Relaxed structures from a DFT study of Ag on Sn's site in free-standing monolayer 1T-SnS2

They can include metastable forms and reference structures, such as a clean host or a free molecule. Learned potentials proposed many of the starting structures, and made any amorphous part.

A slab (AgS72Sn35, charge +2, net moment 1 μB), relaxed in r2SCAN+rVV10:
108
Lattice="21.931 0 0 -10.9655 18.9928 0 0 0 19" pbc="T T F"
S 1.781 0.311 7.667
S 11.554 17.688 7.877
S 5.484 1.03 8.089
S 7.307 4.222 8.125
S -7.112 16.733 8.119
S 9.156 1.044 8.166
S 12.82 1.049 8.227
S 3.554 4.184 8.211
S 10.98 4.219 8.173
S 14.647 4.207 8.24
S -1.827 7.355 8.249
S 1.809 7.367 8.24
S 5.472 7.385 8.162
S 9.144 7.397 8.156
S 12.804 7.391 8.182
S 16.46 7.375 8.227
S -3.639 10.528 8.23
S 0.002 10.539 8.235
S 3.649 10.556 8.215
S 7.311 10.574 8.186
S 10.964 10.584 8.161
S 14.628 10.564 8.189
S -5.431 13.675 8.221
S -1.812 13.702 8.238
S 1.838 13.716 8.241
S 12.79 13.788 8.156
S -3.595 16.85 8.202
S 0.031 16.875 8.224
S 16.499 1.038 8.316
S 0.022 4.168 8.317
S 18.298 4.189 8.294
S 5.489 13.741 8.272
S 9.11 13.842 8.288
S 3.682 16.89 8.265
S 20.131 1.036 8.446
S 7.366 16.877 8.368
Sn -7.227 18.878 9.51
Sn 5.485 3.158 9.556
Sn 9.14 3.168 9.615
Sn 7.319 6.331 9.611
Sn 10.966 6.335 9.632
Sn 9.145 9.499 9.634
Sn 12.791 9.504 9.637
Sn 10.968 12.683 9.615
Sn -8.971 15.84 9.617
Sn -3.617 18.979 9.622
Sn 10.975 0.002 9.678
Sn 14.606 0.006 9.739
Sn 12.787 3.173 9.679
Sn 14.612 6.336 9.681
Sn 18.26 6.339 9.727
Sn -0.019 6.371 9.733
Sn 3.679 6.368 9.659
Sn -5.481 9.491 9.687
Sn -1.826 9.495 9.707
Sn 1.829 9.504 9.696
Sn 5.482 9.493 9.652
Sn -7.28 12.649 9.658
Sn -3.625 12.629 9.708
Sn 7.28 12.619 9.705
Sn 0.008 12.654 9.704
Sn 3.642 12.65 9.71
Sn -5.375 15.771 9.695
Sn -1.785 15.817 9.697
Sn 1.823 15.823 9.713
Ag -0.021 0.063 9.788
Sn 16.434 3.17 9.762
Sn 20.07 3.189 9.82
Sn 5.422 15.82 9.767
Sn 18.244 0.001 9.865
Sn 1.811 3.37 9.895
Sn 8.915 15.74 9.999
S 3.601 2.004 10.968
S 11.031 14.903 11.034
S -9.12 17.977 10.997
S 7.269 2.105 11.055
S 10.938 2.12 11.122
S 5.473 5.239 11.07
S 9.121 5.273 11.084
S 12.773 5.29 11.131
S 3.673 8.439 11.141
S 7.314 8.434 11.094
S 10.961 8.458 11.099
S 14.602 8.462 11.132
S 9.16 11.63 11.116
S 12.782 11.653 11.092
S -7.287 14.778 11.143
S -5.485 17.945 11.09
S -1.831 17.948 11.139
S 0.05 2.057 11.163
S 14.594 2.117 11.193
S -1.81 5.295 11.229
S 16.435 5.296 11.188
S -3.656 8.443 11.176
S 0.004 8.455 11.185
S -5.488 11.603 11.157
S -1.816 11.595 11.181
S 1.829 11.595 11.176
S 5.475 11.57 11.161
S -3.616 14.755 11.183
S 0.007 14.764 11.18
S 3.623 14.752 11.204
S 1.813 17.938 11.179
S 18.253 2.132 11.29
S 1.85 5.383 11.271
S 7.185 14.672 11.333
S 5.446 17.912 11.258
S 9.136 17.892 11.251

A slab (AgS72Sn35, net moment 1 μB), relaxed in r2SCAN+rVV10:
108
Lattice="21.931 0 0 -10.9655 18.9928 0 0 0 19" pbc="T T F"
S 10.966 16.813 7.946
S 5.456 1.064 8.046
S 9.129 1.055 8.045
S 12.799 1.055 8.042
S 16.474 1.064 8.039
S 10.964 4.216 8.049
S 9.134 7.373 8.048
S 12.796 7.374 8.048
S 7.304 10.534 8.033
S 10.965 10.528 8.028
S 14.626 10.535 8.036
S -3.655 10.553 8.048
S 3.654 10.551 8.045
S -5.482 13.714 8.028
S -1.829 13.723 8.042
S 1.826 13.722 8.04
S 5.481 13.712 8.023
S 9.129 13.68 7.988
S 12.802 13.68 7.991
S -7.301 16.894 8.005
S -3.658 16.89 8.04
S -0.002 16.887 8.045
S 3.655 16.89 8.033
S 7.3 16.894 7.998
S 1.743 1.047 8.132
S 20.189 1.047 8.129
S 0.001 4.24 8.093
S 3.623 4.201 8.083
S 7.296 4.215 8.058
S 14.633 4.216 8.053
S 18.308 4.202 8.078
S -1.825 7.391 8.065
S 1.824 7.39 8.065
S 5.473 7.375 8.055
S 16.458 7.376 8.054
S -0.001 10.556 8.05
Sn 9.161 15.819 9.409
Sn 12.768 15.819 9.413
Ag -0.001 0.001 9.499
Sn 3.635 0 9.504
Sn 7.297 0 9.509
Sn 10.965 0 9.509
Sn 14.633 0 9.502
Sn 18.294 0 9.497
Sn 5.466 3.164 9.533
Sn 9.132 3.163 9.514
Sn 12.798 3.163 9.511
Sn 16.464 3.164 9.527
Sn -3.65 6.335 9.53
Sn 0 6.341 9.542
Sn 3.649 6.335 9.532
Sn 7.306 6.326 9.519
Sn 10.965 6.325 9.515
Sn 14.624 6.326 9.517
Sn -5.483 9.497 9.512
Sn -1.829 9.504 9.52
Sn 1.828 9.504 9.519
Sn 5.482 9.496 9.511
Sn 9.137 9.489 9.504
Sn 12.794 9.489 9.504
Sn -3.66 12.667 9.506
Sn -0.001 12.668 9.51
Sn 3.659 12.667 9.502
Sn 7.315 12.658 9.483
Sn 10.965 12.652 9.471
Sn 14.614 12.658 9.487
Sn -5.5 15.829 9.484
Sn -1.833 15.83 9.509
Sn 1.832 15.83 9.505
Sn 5.498 15.829 9.477
Sn -1.804 3.174 9.59
Sn 1.803 3.174 9.594
S -7.346 14.794 10.932
S 7.343 14.795 10.926
S 10.964 14.757 10.913
S -9.226 17.948 10.87
S 9.223 17.948 10.867
S 3.661 2.097 11.006
S 7.306 2.102 10.98
S 10.966 2.105 10.974
S 14.625 2.101 10.974
S 18.268 2.096 11
S -1.836 5.308 11.02
S 1.835 5.309 11.023
S 5.482 5.278 10.992
S 9.137 5.27 10.982
S 12.794 5.269 10.981
S 16.449 5.276 10.989
S 7.311 8.441 10.977
S 10.965 8.438 10.974
S 14.619 8.44 10.977
S -3.661 8.455 10.987
S 0 8.461 10.992
S 3.661 8.456 10.987
S -5.495 11.619 10.968
S -1.832 11.62 10.977
S 1.832 11.62 10.975
S 5.494 11.62 10.965
S 9.141 11.606 10.952
S 12.788 11.606 10.953
S -3.671 14.78 10.965
S 0.001 14.78 10.973
S 3.671 14.781 10.959
S -5.513 17.93 10.968
S -1.837 17.939 10.974
S 1.838 17.939 10.971
S 5.512 17.93 10.961
S -0.002 2.176 11.054

A slab (AgS72Sn35, charge +1), relaxed in r2SCAN+rVV10:
108
Lattice="21.931 0 0 -10.9655 18.9928 0 0 0 19" pbc="T T F"
S 9.132 1.049 8.026
S 12.799 1.049 8.025
S 5.463 1.053 8.019
S 16.468 1.053 8.017
S 0 4.222 8.042
S 3.643 4.204 8.019
S 7.304 4.217 8.017
S 10.966 4.218 8.013
S 14.626 4.217 8.016
S 18.288 4.204 8.018
S -1.826 7.382 8.048
S 1.826 7.382 8.048
S 5.474 7.384 8.026
S 9.136 7.387 8.013
S 12.795 7.387 8.013
S 16.457 7.384 8.025
S -3.652 10.553 8.048
S 3.652 10.553 8.048
S 7.308 10.559 8.025
S 10.966 10.558 8.016
S 14.623 10.559 8.025
S -5.485 13.72 8.048
S 5.485 13.72 8.047
S 9.146 13.735 8.017
S 12.785 13.735 8.018
S -7.309 16.882 8.042
S -3.659 16.883 8.048
S 0 16.879 8.048
S 3.659 16.883 8.047
S 7.31 16.882 8.04
S 1.756 1.013 8.093
S 20.176 1.013 8.092
S 0 10.55 8.054
S -1.829 13.717 8.054
S 1.829 13.717 8.053
S 10.966 16.966 8.092
Ag 0 0 9.497
Sn 3.674 0 9.498
Sn 7.315 0 9.501
Sn 10.966 0 9.5
Sn 14.616 0 9.499
Sn 18.258 0 9.497
Sn -1.836 3.181 9.498
Sn 1.837 3.181 9.498
Sn 5.487 3.168 9.489
Sn 9.14 3.167 9.482
Sn 12.791 3.167 9.482
Sn 16.444 3.168 9.487
Sn -3.657 6.335 9.5
Sn 0 6.335 9.512
Sn 3.657 6.335 9.501
Sn 7.313 6.332 9.482
Sn 10.966 6.331 9.478
Sn 14.618 6.331 9.481
Sn -5.483 9.496 9.5
Sn -1.827 9.499 9.519
Sn 1.827 9.499 9.519
Sn 5.483 9.496 9.5
Sn 9.139 9.494 9.481
Sn 12.793 9.494 9.481
Sn -7.308 12.658 9.5
Sn -3.653 12.661 9.519
Sn 0 12.662 9.522
Sn 3.653 12.661 9.518
Sn 7.308 12.657 9.499
Sn 10.965 12.657 9.487
Sn -9.129 15.812 9.498
Sn -5.478 15.825 9.511
Sn -1.826 15.825 9.518
Sn 1.826 15.825 9.518
Sn 5.478 15.825 9.51
Sn 9.129 15.811 9.497
S 0 2.026 10.903
S 9.137 5.275 10.947
S 12.795 5.275 10.946
S 10.966 8.442 10.946
S -9.21 17.979 10.903
S 9.21 17.979 10.902
S 3.655 2.11 10.956
S 7.306 2.11 10.953
S 10.966 2.113 10.952
S 14.626 2.109 10.951
S 18.276 2.11 10.955
S -1.819 5.256 10.98
S 1.819 5.256 10.981
S 5.48 5.272 10.952
S 16.451 5.271 10.951
S -3.658 8.433 10.975
S 0 8.434 10.984
S 3.658 8.433 10.975
S 7.313 8.44 10.952
S 14.618 8.439 10.952
S -5.491 11.609 10.975
S -1.83 11.605 10.987
S 1.83 11.606 10.987
S 5.491 11.609 10.974
S 9.14 11.611 10.951
S 12.791 11.611 10.951
S -7.323 14.789 10.98
S -3.661 14.776 10.984
S 0 14.774 10.987
S 3.662 14.776 10.983
S 7.323 14.789 10.979
S 10.965 14.772 10.955
S -5.504 17.94 10.981
S -1.833 17.943 10.975
S 1.834 17.943 10.974
S 5.504 17.94 10.979

A slab (AgS72Sn35, charge +1), relaxed in r2SCAN+rVV10:
108
Lattice="21.931 0 0 -10.9655 18.9928 0 0 0 19" pbc="T T F"
S 11.611 17.102 7.549
S 1.288 0.002 7.893
S 12.828 13.667 8.033
S -7.047 16.768 8.047
S 5.403 1.031 8.132
S 9.126 7.363 8.144
S 10.962 10.535 8.099
S 7.303 10.56 8.14
S 9.13 1.042 8.181
S 12.816 1.052 8.25
S 7.264 4.2 8.161
S 10.97 4.2 8.186
S 5.45 7.37 8.187
S 12.81 7.358 8.175
S -3.623 10.517 8.224
S 14.653 10.514 8.15
S 3.642 10.561 8.21
S -5.406 13.663 8.161
S -1.794 13.709 8.227
S 1.842 13.73 8.236
S 5.486 13.753 8.224
S 9.122 13.826 8.179
S -3.573 16.855 8.188
S 0.041 16.884 8.23
S 14.661 4.197 8.281
S 16.48 7.348 8.259
S -1.816 7.357 8.308
S 1.796 7.374 8.301
S 0.007 10.546 8.252
S 3.686 16.909 8.263
S 7.364 16.913 8.321
S 16.496 1.062 8.354
S 3.488 4.179 8.351
S 18.341 4.175 8.415
S 20.144 1.069 8.519
S 0.029 4.181 8.468
Sn -9.021 15.808 9.4
Sn 10.978 12.662 9.518
Sn -7.285 18.818 9.544
Sn 5.432 3.145 9.622
Sn 9.116 3.159 9.63
Sn 7.301 6.317 9.626
Sn 10.959 6.323 9.625
Sn 5.487 9.504 9.637
Sn 9.142 9.487 9.587
Sn 12.794 9.489 9.599
Sn -7.28 12.634 9.58
Sn 7.304 12.639 9.628
Sn -5.391 15.762 9.643
Sn -3.652 18.967 9.63
Sn 10.967 0.002 9.69
Sn 12.785 3.169 9.702
Sn 14.616 6.328 9.704
Sn 3.667 6.373 9.724
Sn -5.477 9.484 9.681
Sn -1.826 9.503 9.73
Sn 1.834 9.516 9.719
Sn -3.626 12.631 9.677
Sn 0.015 12.664 9.704
Sn 3.66 12.665 9.688
Sn -1.786 15.822 9.691
Sn 1.84 15.834 9.712
Sn 5.462 15.836 9.73
Sn 14.62 0.014 9.759
Sn 16.453 3.174 9.83
Sn -3.66 6.336 9.797
Sn -0.026 6.386 9.827
Sn 18.275 0.024 9.873
Ag 21.864 0.007 9.868
Sn 8.992 15.775 9.864
Sn -1.812 3.176 10.009
Sn 1.748 3.393 10.144
S 11.051 14.846 10.926
S -9.155 17.859 10.95
S 3.58 1.947 11.037
S 9.171 11.627 11.037
S 12.778 11.635 11.023
S -7.333 14.766 11.012
S 7.255 2.088 11.077
S 10.922 2.116 11.135
S 5.483 5.247 11.124
S 9.116 5.269 11.09
S 12.755 5.29 11.142
S 7.323 8.445 11.076
S 10.955 8.455 11.066
S 14.589 8.466 11.125
S -5.5 11.613 11.116
S 5.51 11.601 11.119
S -3.632 14.752 11.149
S -5.496 17.911 11.086
S -1.841 17.945 11.141
S 14.579 2.114 11.227
S 16.412 5.308 11.245
S -3.674 8.481 11.201
S 0.005 8.507 11.231
S 3.7 8.487 11.161
S -1.821 11.62 11.177
S 1.848 11.624 11.175
S 7.259 14.696 11.233
S 0.014 14.775 11.175
S 3.658 14.764 11.18
S 1.817 17.938 11.186
S 5.473 17.906 11.249
S 9.196 17.891 11.219
S -1.845 5.374 11.331
S 18.225 2.111 11.379
S 1.883 5.491 11.388
S 0.025 2.253 11.451

A slab (AgS72Sn35, charge +1, net moment 2 μB), relaxed in r2SCAN+rVV10:
108
Lattice="21.931 0 0 -10.9655 18.9928 0 0 0 19" pbc="T T F"
S 1.863 1.049 7.838
S 5.626 1.112 7.779
S 16.305 1.115 7.795
S 20.064 1.05 7.849
S -0.003 4.268 7.807
S 9.165 1.046 7.944
S 3.68 4.24 7.861
S 7.334 4.234 7.902
S 10.969 4.212 7.929
S 14.601 4.234 7.919
S 18.25 4.239 7.877
S -1.836 7.423 7.907
S 1.832 7.424 7.899
S 5.485 7.396 7.914
S 9.138 7.367 7.916
S 12.798 7.366 7.924
S 16.447 7.393 7.93
S 7.299 10.545 7.935
S 10.967 10.493 7.901
S 14.635 10.542 7.942
S 9.126 13.68 7.944
S 12.806 13.676 7.943
S 12.771 1.046 7.953
S -3.66 10.582 7.965
S -0.001 10.587 7.96
S 3.659 10.585 7.958
S -5.504 13.743 7.994
S -1.835 13.735 7.994
S 1.837 13.737 7.995
S 5.504 13.746 7.996
S 10.965 16.788 7.978
S -7.43 16.884 8.033
S -3.679 16.879 7.98
S 0.003 16.883 7.998
S 3.681 16.881 7.989
S 7.429 16.887 8.042
Sn 3.802 0.145 9.089
Sn 18.128 0.146 9.103
Ag 0.002 0.046 9.223
Sn -1.812 3.178 9.277
Sn 1.813 3.178 9.266
Sn 5.498 3.21 9.342
Sn 0.001 6.341 9.334
Sn 7.343 0.007 9.397
Sn 10.966 0.003 9.445
Sn 14.589 0.007 9.411
Sn 9.145 3.17 9.395
Sn 12.787 3.17 9.405
Sn 16.434 3.21 9.362
Sn -3.647 6.345 9.371
Sn 3.648 6.346 9.356
Sn 7.307 6.331 9.384
Sn 10.966 6.319 9.397
Sn 14.625 6.331 9.4
Sn -5.477 9.493 9.414
Sn -1.826 9.51 9.413
Sn 1.827 9.51 9.407
Sn 5.478 9.494 9.402
Sn 9.124 9.456 9.386
Sn 12.807 9.455 9.391
Sn 10.966 12.545 9.368
Sn 7.319 12.633 9.43
Sn 14.613 12.633 9.432
Sn -3.662 12.673 9.456
Sn 0.001 12.671 9.457
Sn 3.663 12.673 9.454
Sn 9.242 15.716 9.463
Sn 12.689 15.714 9.459
Sn -5.514 15.838 9.465
Sn -1.834 15.828 9.46
Sn 1.836 15.828 9.465
Sn 5.515 15.837 9.474
S 0.005 2.132 10.69
S 3.638 2.056 10.74
S 7.285 2.119 10.833
S 14.644 2.117 10.849
S 18.297 2.055 10.755
S -1.82 5.255 10.795
S 1.827 5.255 10.785
S 5.464 5.264 10.836
S -5.592 18.019 10.802
S 5.593 18.016 10.815
S 10.963 2.12 10.886
S 9.129 5.268 10.859
S 12.797 5.269 10.868
S 16.468 5.265 10.855
S -3.651 8.435 10.869
S 0.003 8.425 10.851
S 3.654 8.433 10.858
S 7.299 8.414 10.861
S 10.964 8.418 10.855
S 14.63 8.417 10.873
S 9.134 11.533 10.864
S 12.796 11.535 10.867
S -5.496 11.608 10.903
S -1.832 11.608 10.909
S 1.834 11.607 10.906
S 5.497 11.605 10.898
S 10.967 14.509 10.928
S -7.367 14.798 10.917
S -3.682 14.795 10.927
S -0.001 14.782 10.928
S 3.682 14.792 10.931
S 7.369 14.794 10.921
S -1.85 17.952 10.91
S 1.846 17.95 10.917
S -9.942 17.695 11.218
S 9.951 17.696 11.221

A slab (AgS72Sn35, charge +2, net moment 1 μB), relaxed in HSE06:
108
Lattice="21.9573 0 0 -10.9787 19.0156 0 0 0 19" pbc="T T F"
S 1.835 0.345 7.648
S 11.607 17.783 7.821
S 5.498 1.039 8.121
S 9.17 1.049 8.206
S 7.313 4.232 8.167
S 10.994 4.225 8.217
S 5.475 7.399 8.209
S 9.153 7.407 8.198
S 12.82 7.398 8.226
S 7.314 10.586 8.227
S 10.974 10.598 8.201
S 14.645 10.574 8.232
S 12.801 13.81 8.201
S -7.135 16.742 8.152
S -3.602 16.873 8.234
S 12.837 1.053 8.276
S 3.552 4.205 8.268
S 14.668 4.211 8.294
S -1.833 7.367 8.308
S 1.807 7.381 8.296
S 16.48 7.381 8.282
S -3.647 10.54 8.277
S -0.003 10.553 8.285
S 3.647 10.57 8.261
S -5.443 13.69 8.26
S -1.817 13.719 8.278
S 1.834 13.734 8.285
S 5.488 13.757 8.316
S 9.109 13.855 8.331
S 0.028 16.899 8.265
S 3.677 16.913 8.311
S 16.519 1.041 8.371
S 0.024 4.188 8.381
S 18.323 4.194 8.359
S 7.358 16.891 8.413
S 20.161 1.037 8.501
Sn -7.231 18.901 9.51
Sn 5.488 3.168 9.582
Sn 9.149 3.174 9.641
Sn 7.326 6.341 9.64
Sn 10.974 12.698 9.64
Sn -3.621 19.005 9.641
Sn 10.986 0.004 9.706
Sn 12.801 3.177 9.712
Sn 10.977 6.343 9.658
Sn 14.628 6.343 9.717
Sn 3.684 6.386 9.697
Sn -1.833 9.509 9.745
Sn 1.827 9.52 9.731
Sn 5.485 9.507 9.681
Sn 9.152 9.51 9.657
Sn 12.803 9.515 9.662
Sn 16.468 9.501 9.72
Sn -3.632 12.645 9.733
Sn 7.28 12.63 9.731
Sn -7.288 12.658 9.685
Sn 0.003 12.672 9.732
Sn 3.64 12.667 9.737
Sn -8.965 15.841 9.663
Sn -5.379 15.792 9.71
Sn -1.79 15.839 9.717
Sn 1.819 15.845 9.741
Sn 14.619 0.007 9.776
Ag -0.02 0.065 9.784
Sn 16.454 3.173 9.807
Sn 18.281 6.347 9.773
Sn -0.023 6.388 9.778
Sn 5.417 15.838 9.796
Sn 20.098 3.2 9.87
Sn 1.812 3.399 9.949
Sn 7.279 19.01 9.901
Sn 8.905 15.747 10.029
S 3.601 2.001 10.966
S 11.035 14.922 11.037
S -9.145 18.001 10.962
S 7.274 2.109 11.061
S 10.946 2.125 11.135
S 5.48 5.248 11.086
S 9.13 5.281 11.094
S 12.783 5.298 11.147
S 7.321 8.446 11.105
S 10.971 8.471 11.108
S 14.614 8.475 11.147
S 9.166 11.644 11.125
S 12.793 11.67 11.1
S -5.497 17.968 11.084
S -1.839 17.971 11.144
S 0.057 2.064 11.173
S 14.608 2.119 11.215
S 16.45 5.303 11.215
S -3.665 8.458 11.2
S 0.001 8.475 11.21
S 3.677 8.458 11.161
S -5.496 11.618 11.17
S -1.823 11.616 11.196
S 1.826 11.614 11.192
S 5.475 11.585 11.175
S -7.284 14.788 11.161
S -3.624 14.777 11.188
S 0 14.786 11.19
S 3.619 14.77 11.218
S 9.15 17.904 11.243
S 1.808 17.96 11.194
S 18.278 2.127 11.313
S -1.814 5.308 11.261
S 1.855 5.41 11.306
S 5.446 17.93 11.276
S 7.18 14.681 11.352

A slab (AgS72Sn35, charge +2, net moment 1 μB), relaxed in HSE06:
108
Lattice="21.9573 0 0 -10.9787 19.0156 0 0 0 19" pbc="T T F"
S 0.714 0.169 7.42
S 2.396 1.091 7.666
S 5.563 1.044 8.404
S 19.988 0.988 8.448
S -7.252 16.781 8.381
S 9.165 1.043 8.477
S 12.807 1.037 8.501
S 16.45 1.015 8.521
S 0.04 4.218 8.5
S 3.594 4.19 8.532
S 7.312 4.213 8.471
S 10.979 4.208 8.48
S 14.647 4.193 8.493
S 18.324 4.163 8.503
S -1.836 7.374 8.465
S 1.834 7.377 8.498
S 5.487 7.377 8.485
S 9.147 7.386 8.477
S 12.804 7.378 8.467
S 16.469 7.358 8.466
S -3.662 10.538 8.463
S 0.001 10.545 8.477
S 14.63 10.546 8.453
S 3.659 10.551 8.496
S 7.32 10.567 8.497
S 10.966 10.58 8.475
S -5.484 13.686 8.465
S -1.827 13.713 8.475
S 1.832 13.717 8.5
S 5.486 13.717 8.55
S 12.787 13.779 8.473
S -3.618 16.89 8.455
S 0.008 16.892 8.493
S 3.65 16.885 8.521
S 9.124 13.825 8.588
S 7.314 16.821 8.592
Ag 10.737 18.883 9.604
Sn -7.214 18.938 9.759
Sn 5.495 3.162 9.91
Sn 9.155 3.16 9.929
Sn 12.807 3.158 9.946
Sn 7.325 6.324 9.933
Sn 10.98 6.321 9.924
Sn 14.636 6.315 9.925
Sn 18.297 6.315 9.93
Sn -0.025 6.367 9.933
Sn -1.835 9.491 9.92
Sn 1.822 9.5 9.94
Sn 5.48 9.489 9.944
Sn 9.147 9.484 9.935
Sn 12.804 9.481 9.911
Sn 16.478 9.465 9.914
Sn -7.277 12.6 9.92
Sn -3.635 12.633 9.924
Sn -0.003 12.651 9.932
Sn 10.962 12.66 9.937
Sn -5.393 15.795 9.88
Sn -1.8 15.818 9.932
Sn -3.611 18.997 9.922
Sn 16.468 3.15 9.965
Sn -1.804 3.161 9.975
Sn 3.673 6.371 9.959
Sn 3.631 12.644 9.968
Sn 7.272 12.614 9.995
Sn -8.923 15.709 10.007
Sn 1.806 15.823 9.958
Sn 5.401 15.814 10.002
Sn 0.003 19.005 9.953
Sn 3.623 19.004 9.978
Sn 7.236 18.981 10.006
Sn 1.793 3.358 10.132
Sn 8.904 15.734 10.238
S -9.346 17.999 10.833
S 3.611 1.986 11.254
S 0.054 2.075 11.252
S 11.017 14.866 11.331
S -5.538 17.92 11.319
S 9.206 17.953 11.3
S 7.292 2.083 11.365
S 10.966 2.102 11.395
S 14.633 2.1 11.413
S 18.313 2.086 11.418
S 5.476 5.248 11.382
S -1.824 5.283 11.391
S 9.142 5.267 11.38
S 12.805 5.276 11.383
S 16.472 5.27 11.387
S -3.66 8.43 11.373
S 7.316 8.436 11.386
S 14.635 8.445 11.363
S -0.014 8.451 11.389
S 3.661 8.455 11.406
S 10.981 8.451 11.374
S -5.477 11.585 11.377
S -1.832 11.596 11.384
S 1.81 11.595 11.406
S 5.463 11.576 11.429
S 9.152 11.619 11.403
S 12.815 11.637 11.359
S -7.219 14.74 11.434
S -3.646 14.764 11.375
S -0.013 14.761 11.401
S 3.611 14.755 11.438
S -1.844 17.933 11.394
S 1.808 17.936 11.418
S 1.84 5.395 11.488
S 5.456 17.921 11.456
S 7.181 14.689 11.58

A slab (AgS72Sn35, charge +1), relaxed in HSE06:
108
Lattice="21.9573 0 0 -10.9787 19.0156 0 0 0 19" pbc="T T F"
S 5.468 1.054 8.035
S 9.143 1.051 8.042
S 12.814 1.051 8.041
S 16.49 1.054 8.034
S 3.647 4.208 8.037
S 7.312 4.222 8.033
S 10.978 4.223 8.029
S 14.645 4.222 8.032
S 18.311 4.208 8.036
S 5.481 7.392 8.043
S 9.147 7.396 8.029
S 12.81 7.396 8.029
S 16.476 7.393 8.042
S 7.317 10.572 8.042
S 10.979 10.572 8.032
S 14.64 10.573 8.042
S 9.158 13.754 8.035
S 12.8 13.753 8.035
S 1.745 1.008 8.116
S 20.21 1.009 8.116
S 0 4.223 8.061
S -1.828 7.39 8.064
S 1.828 7.389 8.065
S -3.657 10.566 8.064
S 0 10.562 8.07
S 3.657 10.565 8.064
S -5.493 13.738 8.063
S -1.831 13.734 8.07
S 1.831 13.734 8.069
S 5.493 13.737 8.063
S -7.322 16.905 8.06
S -3.665 16.904 8.063
S 0 16.9 8.063
S 3.665 16.904 8.062
S 7.322 16.905 8.059
S 10.979 17 8.116
Ag 0 0 9.5
Sn 3.682 0 9.499
Sn 7.325 0 9.501
Sn 10.979 0 9.5
Sn 14.633 0 9.499
Sn 18.275 0 9.5
Sn -1.841 3.189 9.502
Sn 1.841 3.19 9.501
Sn 5.494 3.172 9.49
Sn 9.151 3.171 9.482
Sn 12.807 3.171 9.481
Sn 16.463 3.172 9.488
Sn -3.662 6.343 9.5
Sn 0 6.344 9.512
Sn 3.662 6.344 9.502
Sn 7.321 6.34 9.482
Sn 10.979 6.339 9.477
Sn 14.636 6.34 9.481
Sn -5.489 9.508 9.5
Sn -1.83 9.51 9.519
Sn 1.829 9.51 9.519
Sn 5.489 9.508 9.5
Sn 9.149 9.505 9.482
Sn 12.808 9.505 9.481
Sn -7.316 12.672 9.5
Sn -3.657 12.676 9.518
Sn 0 12.677 9.522
Sn 3.657 12.676 9.518
Sn 7.316 12.672 9.5
Sn 10.979 12.672 9.488
Sn -9.138 15.826 9.5
Sn -5.484 15.844 9.512
Sn -1.828 15.845 9.518
Sn 1.828 15.845 9.518
Sn 5.484 15.843 9.51
Sn 9.136 15.827 9.501
S 0.001 2.016 10.885
S 3.657 2.111 10.941
S 7.314 2.112 10.937
S 10.979 2.116 10.936
S 14.644 2.112 10.936
S 18.3 2.111 10.941
S 5.486 5.278 10.938
S 9.148 5.281 10.931
S 12.81 5.281 10.93
S 16.472 5.278 10.937
S 14.635 8.45 10.937
S 7.322 8.45 10.937
S 10.979 8.453 10.93
S 9.151 11.626 10.937
S 12.807 11.626 10.937
S 10.978 14.793 10.94
S -9.233 18.008 10.884
S 9.233 18.008 10.884
S -1.821 5.263 10.966
S 1.821 5.262 10.967
S -3.662 8.444 10.959
S 0 8.444 10.968
S 3.662 8.444 10.96
S -5.497 11.623 10.959
S -1.832 11.62 10.971
S 1.832 11.62 10.971
S 5.497 11.623 10.958
S -7.332 14.808 10.965
S -3.666 14.794 10.968
S 0 14.792 10.971
S 3.666 14.794 10.967
S 7.331 14.807 10.965
S -5.511 17.962 10.965
S -1.835 17.965 10.959
S 1.836 17.965 10.958
S 5.511 17.961 10.964
